Relaxed structures from a DFT study of O on Si's site at the single Shockley stacking fault (4,2) on (0001) in SiC (P63mc)

They can include metastable forms and reference structures, such as a clean host or a free molecule. Learned potentials proposed many of the starting structures, and made any amorphous part.

A guest at one site (C144OSi143), relaxed in r2SCAN:
288
Lattice="9.2357 -5.3322 0 0 10.6644 0 -1.5393 -0.8887 30.214" pbc="T T T"
Si 7.697 -2.683 -0.002
Si 3.079 -0.015 -0.002
Si 6.159 -0.016 -0.003
Si 4.618 2.65 -0.002
Si 1.54 2.65 -0.003
Si 7.697 2.65 -0.001
Si 0.001 5.316 -0.002
Si 3.078 5.316 -0.002
Si 6.156 5.316 -0.003
Si 1.54 7.983 -0.001
Si 4.618 7.983 -0.001
Si 0 10.649 -0.002
C 4.618 -2.676 1.892
C 7.697 -2.676 1.892
C 0 -0.01 1.892
C 3.079 -0.01 1.892
C 6.158 -0.01 1.892
C 1.54 2.656 1.891
C 4.618 2.656 1.892
C 7.697 2.656 1.892
C 0.001 5.322 1.892
C 3.079 5.322 1.892
C 6.157 5.322 1.892
C 1.54 7.989 1.893
Si 6.158 -3.564 2.518
Si 1.54 -0.897 2.518
Si 4.619 -0.898 2.518
Si 7.697 -0.898 2.518
Si 0.001 1.768 2.518
Si 3.079 1.768 2.518
Si 6.158 1.768 2.518
Si 1.54 4.434 2.518
Si 4.618 4.434 2.518
Si 7.697 4.435 2.518
Si 0.001 7.101 2.518
Si 3.079 7.101 2.518
C 6.158 -3.558 4.406
C 1.54 -0.892 4.406
C 4.618 -0.892 4.406
C 7.697 -0.892 4.406
C 0.001 1.774 4.406
C 3.079 1.774 4.406
C 6.158 1.774 4.406
C 1.54 4.44 4.406
C 4.618 4.44 4.406
C 7.697 4.44 4.406
C 0 7.106 4.406
C 3.079 7.106 4.406
Si 7.697 -4.446 5.034
Si 3.079 -1.78 5.034
Si 6.158 -1.78 5.034
Si 1.54 0.886 5.034
Si 4.618 0.886 5.034
Si 7.697 0.886 5.034
Si 0.001 3.553 5.034
Si 3.079 3.553 5.034
Si 6.158 3.553 5.034
Si 1.54 6.219 5.034
Si 4.618 6.219 5.034
Si 0 8.885 5.034
C 7.697 -4.441 6.922
C 3.079 -1.774 6.922
C 6.158 -1.774 6.922
C 1.54 0.892 6.922
C 4.618 0.892 6.922
C 7.697 0.892 6.922
C 0.001 3.558 6.922
C 3.079 3.558 6.922
C 6.158 3.558 6.922
C 1.54 6.224 6.922
C 4.618 6.224 6.922
C 0 8.89 6.922
Si 4.618 -2.662 7.555
Si 7.697 -2.662 7.554
Si 0.001 0.004 7.555
Si 3.079 0.004 7.555
Si 6.158 0.005 7.555
Si 1.54 2.67 7.554
Si 4.619 2.67 7.555
Si 7.697 2.671 7.555
Si 0 5.337 7.555
Si 3.079 5.337 7.555
Si 6.157 5.337 7.555
Si 1.54 8.003 7.555
C 4.618 -2.656 9.449
C 7.697 -2.657 9.448
C 0.001 0.01 9.449
C 3.08 0.01 9.45
C 6.159 0.01 9.449
C 1.54 2.675 9.448
C 4.619 2.677 9.449
C 7.697 2.677 9.449
C 0 5.342 9.449
C 3.078 5.343 9.449
C 6.157 5.343 9.45
C 1.54 8.009 9.449
Si 7.697 -4.433 10.075
Si 3.079 -1.766 10.076
Si 6.158 -1.767 10.073
Si 1.54 0.899 10.075
Si 4.62 0.9 10.076
Si 7.697 0.901 10.075
Si 0 3.565 10.073
Si 3.079 3.566 10.073
Si 6.158 3.566 10.076
Si 1.539 6.233 10.075
Si 4.616 6.233 10.076
Si 0 8.898 10.076
C 7.696 -4.428 11.963
C 3.078 -1.76 11.965
C 6.159 -1.762 11.959
C 1.54 0.904 11.963
C 4.622 0.906 11.965
C 7.698 0.907 11.964
C 0.001 3.57 11.961
C 3.078 3.571 11.959
C 6.158 3.573 11.965
C 1.538 6.24 11.964
C 4.615 6.239 11.965
C 0.001 8.904 11.965
Si 6.156 -3.538 12.589
Si 1.539 -0.871 12.595
Si 4.621 -0.872 12.589
Si 7.698 -0.87 12.587
Si 0 1.793 12.59
Si 3.081 1.794 12.589
Si 6.161 1.798 12.596
Si 1.539 4.462 12.587
Si 4.615 4.46 12.589
Si 7.698 4.461 12.595
Si 0 7.129 12.596
Si 3.075 7.13 12.596
C 6.156 -3.534 14.476
C 1.538 -0.866 14.487
C 4.624 -0.868 14.475
C 7.698 -0.864 14.472
C 0.001 1.798 14.478
C 3.081 1.798 14.476
C 6.165 1.805 14.49
C 1.539 4.469 14.472
C 4.613 4.464 14.475
C 7.699 4.466 14.487
C 0.001 7.135 14.488
C 3.072 7.137 14.49
Si 4.619 -2.644 15.107
Si 7.696 -2.639 15.095
Si 0 0.024 15.116
Si 3.085 0.019 15.101
Si 6.161 0.024 15.105
Si 1.541 2.693 15.095
Si 4.618 2.689 15.107
Si 7.706 2.696 15.128
Si 0 5.355 15.105
Si 3.075 5.356 15.105
Si 6.151 5.351 15.101
Si 1.531 8.028 15.128
C 4.619 -2.643 16.995
C 7.696 -2.63 16.973
C 0.001 0.044 17.024
C 3.088 0.016 16.979
C 6.163 0.029 16.991
C 1.541 2.702 16.973
C 4.618 2.689 16.995
C 7.714 2.706 17.033
C 6.149 5.348 16.979
C 0.001 5.359 16.993
C 3.074 5.361 16.991
C 1.522 8.038 17.033
Si 7.679 -4.404 17.607
Si 3.081 -1.754 17.631
Si 6.159 -1.75 17.62
Si 1.558 0.928 17.607
Si 4.62 0.909 17.623
Si 7.702 0.916 17.63
Si 0 3.577 17.613
Si 3.077 3.582 17.62
Si 6.156 3.578 17.631
Si 1.535 6.248 17.63
Si 4.617 6.241 17.623
Si 0 8.966 17.706
C 7.479 -4.309 19.428
C 1.757 1.023 19.428
C 3.083 -1.768 19.526
C 6.151 -1.744 19.514
C 4.639 0.902 19.518
C 7.707 0.906 19.523
C 0 3.572 19.508
C 3.085 3.589 19.514
C 6.153 3.564 19.526
C 1.53 6.238 19.523
C 4.597 6.234 19.518
C 0 8.932 19.694
Si 4.625 -2.659 20.14
Si 7.693 -2.637 20.132
Si 3.101 0.002 20.145
Si 6.164 0.016 20.144
Si 1.543 2.695 20.132
Si 4.611 2.674 20.14
Si 0.001 5.341 20.142
Si 3.072 5.348 20.144
Si 6.136 5.334 20.145
Si 7.67 2.665 20.18
Si 1.567 7.997 20.18
O 0 -0.361 20.415
C 0 -0.158 21.949
C 4.623 -2.688 22.03
C 7.699 -2.692 22.013
C 3.083 -0.024 22.029
C 6.159 -0.025 22.032
C 1.538 2.641 22.013
C 4.614 2.644 22.03
C 0 5.312 22.029
C 3.078 5.307 22.032
C 6.153 5.309 22.029
C 7.677 2.623 22.053
C 1.56 7.955 22.053
Si 0 1.713 22.571
Si 6.161 -3.58 22.653
Si 1.567 -0.942 22.661
Si 4.623 -0.914 22.661
Si 7.702 -0.915 22.659
Si 6.144 1.743 22.672
Si 3.076 1.753 22.654
Si 1.535 4.417 22.659
Si 4.614 4.418 22.661
Si 7.669 4.39 22.661
Si 0 7.082 22.669
Si 3.093 7.075 22.672
C 6.157 -3.581 24.547
C 0 1.721 24.497
C 3.08 1.751 24.547
C 1.541 -0.917 24.551
C 4.619 -0.915 24.554
C 7.699 -0.918 24.551
C 6.153 1.748 24.562
C 1.537 4.414 24.551
C 4.618 4.417 24.554
C 7.696 4.415 24.551
C 0 7.083 24.559
C 3.083 7.08 24.562
Si 4.621 -2.692 25.18
Si 7.702 -2.702 25.157
Si 0 -0.033 25.17
Si 3.081 -0.024 25.177
Si 6.158 -0.029 25.181
Si 1.534 2.63 25.157
Si 4.616 2.64 25.18
Si 7.694 2.638 25.181
Si 0 5.304 25.18
Si 3.078 5.303 25.181
Si 6.156 5.308 25.177
Si 1.542 7.97 25.181
C 4.62 -2.689 27.067
C 7.703 -2.693 27.052
C 0 -0.023 27.059
C 3.079 -0.022 27.064
C 6.159 -0.024 27.067
C 1.534 2.639 27.052
C 4.616 2.643 27.067
C 7.696 2.644 27.067
C 0 5.31 27.066
C 3.078 5.308 27.067
C 6.157 5.31 27.064
C 1.541 7.976 27.067
Si 7.698 -4.466 27.689
Si 3.081 -1.799 27.693
Si 6.162 -1.802 27.689
Si 1.539 0.866 27.689
Si 4.619 0.866 27.693
Si 7.697 0.867 27.694
Si 0 3.531 27.687
Si 3.075 3.53 27.689
Si 6.156 3.534 27.693
Si 1.539 6.199 27.694
Si 4.618 6.199 27.693
Si 0 8.866 27.692
C 7.697 -4.46 29.578
C 3.08 -1.794 29.581
C 6.16 -1.796 29.578
C 1.539 0.872 29.578
C 4.619 0.872 29.581
C 7.697 0.872 29.581
C 0 3.537 29.577
C 3.076 3.536 29.578
C 6.157 3.538 29.581
C 1.54 6.205 29.581
C 4.618 6.204 29.581
C 0 8.871 29.58

A guest at one site (C144OSi143), relaxed in r2SCAN:
288
Lattice="9.2357 -5.3322 0 0 10.6644 0 -1.5393 -0.8887 30.214" pbc="T T T"
Si 4.617 -2.666 0.004
Si 7.696 -2.666 0.003
Si 0 -0.001 0.003
Si 3.079 0 0.003
Si 6.157 0 0.004
Si 1.54 2.665 0.003
Si 4.619 2.666 0.003
Si 7.697 2.666 0.004
Si 0 5.331 0.004
Si 3.079 5.331 0.004
Si 6.158 5.332 0.004
Si 1.54 7.997 0.003
C 4.618 -2.667 1.897
C 7.697 -2.667 1.896
C 0.001 -0.001 1.896
C 3.079 -0.001 1.896
C 6.158 -0.001 1.897
C 1.54 2.665 1.896
C 4.619 2.666 1.896
C 7.697 2.665 1.897
C 0.001 5.331 1.897
C 3.079 5.331 1.897
C 6.158 5.332 1.897
C 1.54 7.997 1.896
Si 6.158 -3.555 2.52
Si 1.54 -0.89 2.52
Si 4.618 -0.889 2.521
Si 7.697 -0.889 2.52
Si 0.001 1.777 2.52
Si 3.079 1.777 2.52
Si 6.158 1.777 2.52
Si 1.54 4.443 2.52
Si 4.619 4.443 2.52
Si 7.697 4.443 2.52
Si 0.001 7.109 2.52
Si 3.079 7.109 2.52
C 6.158 -3.556 4.408
C 1.54 -0.89 4.408
C 4.619 -0.89 4.408
C 7.697 -0.89 4.408
C 0.001 1.776 4.407
C 3.08 1.776 4.408
C 6.158 1.776 4.408
C 1.54 4.443 4.408
C 4.619 4.443 4.408
C 7.698 4.442 4.408
C 0.001 7.109 4.408
C 3.08 7.109 4.408
Si 7.698 -4.444 5.033
Si 3.08 -1.778 5.033
Si 6.158 -1.778 5.033
Si 1.541 0.888 5.033
Si 4.619 0.888 5.033
Si 7.698 0.888 5.033
Si 0.001 3.554 5.033
Si 3.08 3.554 5.033
Si 6.158 3.554 5.033
Si 1.541 6.22 5.033
Si 4.619 6.22 5.033
Si 0.001 8.886 5.033
C 7.698 -4.445 6.92
C 3.08 -1.779 6.921
C 6.159 -1.779 6.921
C 1.541 0.887 6.92
C 4.619 0.887 6.921
C 7.698 0.888 6.921
C 0.002 3.554 6.92
C 3.08 3.554 6.92
C 6.159 3.553 6.92
C 1.541 6.22 6.921
C 4.619 6.22 6.921
C 0.002 8.886 6.921
Si 4.619 -2.667 7.551
Si 7.698 -2.667 7.551
Si 0.002 -0.001 7.551
Si 3.08 -0.001 7.551
Si 6.159 -0.001 7.551
Si 1.541 2.665 7.551
Si 4.619 2.665 7.551
Si 7.698 2.665 7.551
Si 0.002 5.331 7.551
Si 3.08 5.331 7.551
Si 6.159 5.331 7.551
Si 1.541 7.997 7.551
C 4.62 -2.668 9.444
C 7.699 -2.667 9.443
C 0.002 -0.002 9.443
C 3.081 -0.002 9.444
C 6.159 -0.001 9.444
C 1.541 2.665 9.443
C 4.619 2.664 9.444
C 7.698 2.665 9.443
C 0.002 5.331 9.444
C 3.08 5.33 9.444
C 6.159 5.33 9.443
C 1.542 7.997 9.444
Si 7.698 -4.445 10.066
Si 3.081 -1.779 10.069
Si 6.159 -1.779 10.067
Si 1.542 0.887 10.067
Si 4.62 0.887 10.069
Si 7.698 0.888 10.068
Si 0.002 3.554 10.067
Si 3.08 3.553 10.068
Si 6.159 3.553 10.067
Si 1.541 6.219 10.069
Si 4.62 6.219 10.067
Si 0.002 8.885 10.067
C 7.699 -4.445 11.953
C 3.082 -1.78 11.957
C 6.16 -1.779 11.954
C 1.542 0.887 11.955
C 4.621 0.887 11.957
C 7.699 0.889 11.955
C 0.002 3.554 11.954
C 3.079 3.552 11.955
C 6.158 3.553 11.954
C 1.542 6.219 11.957
C 4.621 6.218 11.954
C 0.003 8.885 11.955
Si 6.16 -3.557 12.579
Si 1.542 -0.89 12.581
Si 4.622 -0.891 12.582
Si 7.699 -0.888 12.58
Si 0.002 1.777 12.578
Si 3.081 1.775 12.582
Si 6.16 1.777 12.583
Si 1.541 4.441 12.583
Si 4.618 4.441 12.58
Si 7.698 4.441 12.578
Si 0.003 7.108 12.582
Si 3.083 7.106 12.582
C 6.161 -3.557 14.466
C 1.541 -0.89 14.469
C 4.625 -0.892 14.47
C 7.699 -0.886 14.466
C 0.002 1.778 14.464
C 3.082 1.774 14.472
C 6.161 1.778 14.473
C 1.541 4.44 14.473
C 4.616 4.44 14.466
C 7.697 4.441 14.464
C 0.004 7.108 14.472
C 3.085 7.105 14.47
Si 4.625 -2.671 15.098
Si 7.698 -2.662 15.088
Si -0.003 0.002 15.084
Si 3.086 -0.006 15.091
Si 6.162 0.001 15.099
Si 1.54 2.661 15.097
Si 4.62 2.665 15.098
Si 7.701 2.667 15.097
Si 0.002 5.33 15.098
Si 3.08 5.327 15.099
Si 6.155 5.328 15.088
Si 1.547 7.995 15.091
C 4.629 -2.673 16.988
C 7.699 -2.658 16.967
C -0.012 0.007 16.972
C 3.087 -0.009 16.975
C 6.164 0.005 16.99
C 1.538 2.653 16.989
C 4.621 2.665 16.988
C 7.707 2.673 16.989
C 0.002 5.33 16.988
C 3.077 5.323 16.99
C 6.151 5.325 16.967
C 1.551 7.995 16.975
Si 7.679 -4.434 17.601
Si 3.092 -1.786 17.614
Si 6.166 -1.774 17.619
Si 1.533 0.861 17.586
Si 4.619 0.888 17.615
Si 7.706 0.9 17.62
Si -0.003 3.548 17.617
Si 3.073 3.54 17.62
Si 6.161 3.56 17.617
Si 1.54 6.219 17.615
Si 4.619 6.211 17.619
Si 0.021 8.905 17.586
C 7.486 -4.322 19.432
C 3.111 -1.797 19.51
C 6.159 -1.744 19.516
C 1.494 0.72 19.485
C 4.609 0.893 19.511
C 7.725 0.949 19.516
C 3.04 3.499 19.516
C -0.009 3.551 19.514
C 6.156 3.564 19.514
C 1.531 6.226 19.511
C 4.59 6.202 19.516
C 0.123 9.01 19.485
O 0.329 -0.19 19.939
Si 4.635 -2.676 20.14
Si 3.098 -0.039 20.147
Si 6.166 0.035 20.141
Si 1.476 2.587 20.149
Si 4.612 2.661 20.143
Si 7.733 2.76 20.149
Si 0.001 5.34 20.143
Si 3.053 5.306 20.141
Si 1.582 8.001 20.147
Si 7.689 -2.647 20.152
Si 6.136 5.329 20.152
C 4.623 -2.669 22.029
C 7.693 -2.659 22.037
C 3.08 -0.008 22.03
C 6.16 0.01 22.027
C 1.528 2.65 22.03
C 4.614 2.665 22.029
C 7.704 2.683 22.03
C -0.001 5.336 22.029
C 3.071 5.325 22.027
C 6.149 5.331 22.037
C 1.546 8.001 22.03
C -0.006 0.003 22.303
Si 6.159 -3.556 22.668
Si 1.55 -0.895 22.683
Si 4.623 -0.89 22.662
Si 7.694 -0.883 22.665
Si -0.01 1.793 22.688
Si 3.075 1.77 22.663
Si 6.159 1.784 22.659
Si 1.534 4.437 22.659
Si 4.611 4.442 22.665
Si 7.677 4.444 22.688
Si 0.004 7.116 22.663
Si 3.082 7.105 22.662
C 6.158 -3.556 24.562
C 1.553 -0.897 24.581
C 4.621 -0.889 24.556
C 7.695 -0.885 24.558
C -0.003 1.793 24.585
C 3.076 1.775 24.558
C 6.157 1.779 24.554
C 1.538 4.442 24.554
C 4.613 4.442 24.558
C 7.681 4.438 24.585
C 0.001 7.112 24.558
C 3.08 7.106 24.556
Si 4.618 -2.667 25.183
Si 7.693 -2.66 25.193
Si -0.001 0 25.181
Si 3.083 -0.002 25.191
Si 6.157 0.002 25.182
Si 1.54 2.669 25.191
Si 4.617 2.665 25.182
Si 7.694 2.664 25.191
Si 0 5.333 25.182
Si 3.077 5.331 25.182
Si 6.15 5.332 25.193
Si 1.543 7.995 25.191
C 4.617 -2.666 27.072
C 7.693 -2.664 27.078
C 0 0 27.074
C 3.082 0.001 27.077
C 6.157 0.001 27.071
C 1.542 2.667 27.077
C 4.619 2.666 27.071
C 7.697 2.663 27.077
C 0 5.331 27.071
C 3.078 5.332 27.071
C 6.153 5.333 27.078
C 1.54 7.995 27.077
Si 7.696 -4.444 27.7
Si 3.078 -1.778 27.7
Si 6.155 -1.776 27.701
Si 1.539 0.888 27.7
Si 4.619 0.889 27.7
Si 7.697 0.887 27.7
Si 0 3.555 27.7
Si 3.08 3.555 27.7
Si 6.157 3.554 27.7
Si 1.539 6.219 27.7
Si 4.616 6.222 27.701
Si 0 8.887 27.7
C 7.696 -4.444 29.587
C 3.079 -1.778 29.587
C 6.156 -1.777 29.587
C 1.54 0.888 29.587
C 4.619 0.889 29.587
C 7.697 0.887 29.587
C 0 3.554 29.587
C 3.08 3.555 29.587
C 6.157 3.554 29.587
C 1.539 6.219 29.587
C 4.617 6.221 29.587
C 0 8.886 29.587

A guest at one site (C144OSi143), relaxed in r2SCAN:
288
Lattice="9.2357 -5.3322 0 0 10.6644 0 -1.5393 -0.8887 30.214" pbc="T T T"
Si 7.696 -2.675 0
Si 0.003 0.006 -0.003
Si 0.007 5.336 0
Si 3.074 5.326 -0.003
Si 6.15 5.319 0
Si 1.547 8.01 0
C 1.327 2.788 1.813
C 4.609 -2.661 1.892
C 7.667 -2.684 1.897
C -0.003 0.01 1.894
C 6.189 -0.018 1.89
C 3.2 0.123 1.864
C 4.572 2.499 1.864
C 7.687 2.671 1.892
C 3.068 5.329 1.894
C 6.117 5.277 1.897
C 0.001 5.367 1.897
C 1.567 8.06 1.897
O 3.409 1.587 2.319
Si 6.13 -3.58 2.522
Si 4.66 -0.885 2.528
Si 7.712 -0.898 2.521
Si 1.574 -0.794 2.53
Si 6.175 1.739 2.528
Si -0.023 1.775 2.533
Si 4.553 4.365 2.53
Si 7.689 4.439 2.523
Si 1.53 4.464 2.533
Si 0.008 7.146 2.522
Si 3.078 7.118 2.523
C 6.148 -3.562 4.41
C 1.545 -0.87 4.412
C 4.624 -0.885 4.411
C 7.7 -0.891 4.41
C -0.01 1.777 4.419
C 6.157 1.77 4.411
C 4.604 4.429 4.412
C 7.69 4.443 4.41
C 1.534 4.452 4.419
C 0.001 7.121 4.41
C 3.075 7.114 4.41
C 3.07 1.782 4.686
Si 7.688 -4.445 5.042
Si 3.081 -1.77 5.037
Si 6.159 -1.78 5.038
Si 7.7 0.888 5.038
Si 6.151 3.548 5.037
Si 0 3.554 5.044
Si 1.537 6.229 5.042
Si 4.61 6.216 5.035
Si 0 8.896 5.036
Si 1.518 0.891 5.065
Si 4.626 0.884 5.059
Si 3.066 3.571 5.065
C 7.69 -4.445 6.93
C 3.078 -1.774 6.926
C 6.158 -1.779 6.927
C 7.698 0.888 6.927
C -0.001 3.555 6.932
C 6.153 3.553 6.926
C 1.537 6.227 6.93
C 4.613 6.22 6.926
C -0.002 8.891 6.926
C 1.523 0.885 6.957
C 4.629 0.882 6.952
C 3.073 3.57 6.957
Si 4.617 -2.665 7.557
Si 7.695 -2.668 7.562
Si -0.01 -0.002 7.573
Si 3.077 0.002 7.566
Si 6.163 -0.003 7.57
Si 1.536 2.668 7.572
Si 4.615 2.666 7.566
Si 7.695 2.666 7.557
Si 0 5.334 7.562
Si 3.075 5.342 7.573
Si 6.151 5.331 7.56
Si 1.537 8.003 7.56
C 4.617 -2.665 9.453
C 7.695 -2.667 9.455
C -0.007 -0.002 9.463
C 3.077 0 9.459
C 6.16 -0.002 9.461
C 1.536 2.667 9.463
C 4.616 2.667 9.459
C 7.694 2.666 9.453
C 0 5.333 9.455
C 3.076 5.339 9.463
C 6.153 5.332 9.454
C 1.537 8.001 9.454
Si 7.692 -4.444 10.082
Si 3.077 -1.776 10.08
Si 6.157 -1.778 10.081
Si 1.536 0.889 10.082
Si 4.618 0.889 10.081
Si 7.697 0.889 10.081
Si -0.002 3.556 10.082
Si 3.077 3.557 10.082
Si 6.155 3.555 10.08
Si 1.537 6.224 10.082
Si 4.616 6.224 10.082
Si -0.003 8.887 10.082
C 7.694 -4.443 11.969
C 3.077 -1.778 11.968
C 6.156 -1.778 11.969
C 1.537 0.889 11.969
C 4.617 0.889 11.968
C 7.696 0.89 11.969
C -0.002 3.556 11.969
C 3.077 3.556 11.969
C 6.156 3.556 11.968
C 1.537 6.222 11.969
C 4.617 6.222 11.969
C -0.002 8.886 11.969
Si 6.156 -3.554 12.596
Si 1.538 -0.889 12.594
Si 4.616 -0.888 12.594
Si 7.695 -0.888 12.595
Si -0.002 1.778 12.595
Si 3.077 1.778 12.594
Si 6.156 1.778 12.594
Si 1.538 4.444 12.595
Si 4.617 4.444 12.594
Si 7.695 4.444 12.595
Si -0.002 7.11 12.596
Si 3.077 7.11 12.595
C 6.156 -3.554 14.483
C 1.538 -0.889 14.482
C 4.617 -0.889 14.482
C 7.695 -0.888 14.482
C -0.001 1.778 14.482
C 3.078 1.778 14.482
C 6.156 1.778 14.482
C 1.538 4.444 14.482
C 4.617 4.444 14.482
C 7.695 4.444 14.482
C -0.001 7.11 14.483
C 3.078 7.11 14.482
Si 4.617 -2.666 15.108
Si 7.695 -2.666 15.108
Si -0.001 0 15.108
Si 3.078 0 15.108
Si 6.156 0 15.108
Si 1.538 2.666 15.108
Si 4.617 2.666 15.107
Si 7.695 2.666 15.108
Si -0.001 5.332 15.108
Si 3.078 5.332 15.108
Si 6.156 5.332 15.108
Si 1.538 7.998 15.108
C 4.617 -2.666 16.995
C 7.696 -2.666 16.995
C 0 0 16.995
C 3.078 0 16.995
C 6.156 0 16.995
C 1.539 2.666 16.995
C 4.617 2.666 16.995
C 7.696 2.666 16.995
C -0.001 5.332 16.995
C 3.078 5.332 16.995
C 6.157 5.332 16.995
C 1.539 7.998 16.995
Si 7.696 -4.444 17.625
Si 3.078 -1.777 17.625
Si 6.157 -1.777 17.625
Si 1.539 0.889 17.625
Si 4.617 0.889 17.625
Si 7.696 0.889 17.625
Si 0 3.555 17.625
Si 3.078 3.555 17.625
Si 6.157 3.555 17.625
Si 1.539 6.221 17.625
Si 4.617 6.221 17.625
Si 0 8.887 17.625
C 7.696 -4.444 19.518
C 3.079 -1.778 19.518
C 6.157 -1.778 19.518
C 1.539 0.888 19.518
C 4.618 0.888 19.518
C 7.696 0.888 19.518
C 0 3.555 19.518
C 3.079 3.555 19.518
C 6.157 3.554 19.518
C 1.539 6.221 19.518
C 4.618 6.221 19.518
C 0 8.887 19.518
Si 4.618 -2.666 20.142
Si 7.696 -2.666 20.141
Si 0 0 20.142
Si 3.079 0 20.142
Si 6.157 0 20.142
Si 1.54 2.666 20.142
Si 4.618 2.666 20.142
Si 7.696 2.666 20.142
Si 0 5.332 20.142
Si 3.079 5.332 20.142
Si 6.157 5.332 20.142
Si 1.54 7.998 20.142
C 4.618 -2.667 22.029
C 7.697 -2.667 22.028
C 0 -0.001 22.028
C 3.079 -0.001 22.029
C 6.158 0 22.029
C 1.54 2.666 22.028
C 4.619 2.665 22.028
C 7.697 2.665 22.028
C 0 5.332 22.028
C 3.079 5.332 22.028
C 6.157 5.331 22.028
C 1.54 7.998 22.028
Si 6.158 -3.556 22.659
Si 1.54 -0.89 22.659
Si 4.619 -0.889 22.66
Si 7.697 -0.889 22.659
Si 0.001 1.777 22.658
Si 3.079 1.777 22.659
Si 6.158 1.777 22.66
Si 1.54 4.444 22.659
Si 4.618 4.443 22.659
Si 7.696 4.443 22.659
Si 0 7.11 22.659
Si 3.079 7.109 22.66
C 0.001 1.777 24.55
C 6.158 -3.556 24.551
C 1.54 -0.89 24.552
C 4.62 -0.89 24.554
C 7.698 -0.889 24.551
C 3.08 1.777 24.552
C 6.159 1.776 24.554
C 1.54 4.444 24.551
C 4.617 4.442 24.552
C 7.696 4.442 24.551
C 0.001 7.11 24.552
C 3.08 7.108 24.554
Si 4.621 -2.668 25.177
Si 7.698 -2.667 25.174
Si 0 -0.001 25.173
Si 3.079 -0.001 25.175
Si 6.16 -0.002 25.177
Si 1.54 2.666 25.173
Si 4.619 2.665 25.177
Si 7.698 2.666 25.178
Si 0.001 5.334 25.175
Si 3.079 5.331 25.178
Si 6.156 5.33 25.175
Si 1.54 7.997 25.177
C 4.623 -2.67 27.064
C 7.699 -2.668 27.06
C -0.001 -0.001 27.058
C 3.079 0 27.063
C 6.163 -0.003 27.064
C 1.539 2.667 27.058
C 4.62 2.664 27.066
C 7.699 2.667 27.068
C 0.001 5.336 27.061
C 3.079 5.329 27.068
C 6.154 5.329 27.061
C 1.542 7.998 27.066
Si 7.693 -4.447 27.683
Si 3.085 -1.78 27.686
Si 6.163 -1.781 27.692
Si 1.534 0.891 27.678
Si 4.623 0.884 27.686
Si 7.7 0.89 27.694
Si 0.001 3.559 27.683
Si 3.078 3.55 27.691
Si 6.158 3.555 27.693
Si 1.54 6.22 27.693
Si 4.618 6.217 27.694
Si 0.004 8.889 27.691
C 7.689 -4.449 29.562
C 3.089 -1.78 29.569
C 6.167 -1.783 29.582
C 1.526 0.896 29.566
C 4.625 0.88 29.569
C 7.702 0.895 29.585
C 3.076 3.543 29.584
C 0.001 3.564 29.562
C 6.159 3.554 29.583
C 1.54 6.219 29.583
C 4.615 6.213 29.585
C 0.009 8.895 29.584
Si 1.559 -0.87 30.181
Si 4.63 -0.896 30.208
Si -0.019 1.788 30.196
Si 3.071 1.751 30.181
Si 6.157 1.778 30.21
Si 3.078 7.109 30.21
